Relaxed crystal structures

Tl2PtS2 (Pbam), relaxed in r2SCAN+rVV10:
{"group": "Pbam", "cell": {"a": 6.015, "b": 11.067, "c": 3.553}, "sites": [["Pt", "2a", 0, 0, 0], ["S", "4h", 0.1678, 0.1073, 0.5], ["Tl", "4g", 0.5983, 0.156, 0]]}

Tl2PtS2 (Immm), relaxed in r2SCAN+rVV10:
{"group": "Immm", "cell": {"a": 9.321, "b": 7.205, "c": 3.556}, "sites": [["Pt", "2a", 0, 0, 0], ["S", "4h", 0, 0.2154, 0.5], ["Tl", "4f", 0.3035, 0, 0.5]]}

TlBiSeBr2 (Pnma), relaxed in r2SCAN+rVV10:
{"group": "Pnma", "cell": {"a": 9.534, "b": 4.218, "c": 15.66}, "sites": [["Tl", "4c", 0.4278, 0.25, 0.8211], ["Bi", "4c", 0.1523, 0.25, 0.0559], ["Se", "4c", 0.0245, 0.25, 0.8893], ["Br", "4c", 0.2989, 0.25, 0.2211], ["Br", "4c", 0.1531, 0.25, 0.4814]]}

TlWSe2Cl (Pca21), relaxed in r2SCAN+rVV10:
{"group": "Pca2_1", "cell": {"a": 6.554, "b": 12.847, "c": 5.775}, "sites": [["Tl", "4a", 0.0502, 0.128, 0], ["W", "4a", 0.1241, 0.4998, 0.0198], ["Se", "4a", 0.1257, 0.3703, 0.687], ["Se", "4a", 0.1266, 0.6294, 0.6881], ["Cl", "4a", 0.0818, 0.8999, 0.0004]]}

TlWSe2Br (Pca21), relaxed in r2SCAN+rVV10:
{"group": "Pca2_1", "cell": {"a": 6.59, "b": 13.052, "c": 5.837}, "sites": [["Tl", "4a", 0.0643, 0.1363, 0], ["W", "4a", 0.1241, 0.4999, 0.0158], ["Se", "4a", 0.1258, 0.3732, 0.6835], ["Se", "4a", 0.1264, 0.6267, 0.6842], ["Br", "4a", 0.0799, 0.8996, 0.0002]]}

TlWSe2Cl (Pca21), relaxed in r2SCAN:
{"group": "Pca2_1", "cell": {"a": 6.593, "b": 13.392, "c": 5.815}, "sites": [["Tl", "4a", 0.0394, 0.1265, 0], ["W", "4a", 0.1245, 0.4999, 0.0252], ["Se", "4a", 0.1254, 0.3761, 0.6926], ["Se", "4a", 0.126, 0.6237, 0.6933], ["Cl", "4a", 0.0759, 0.9064, 0.0002]]}
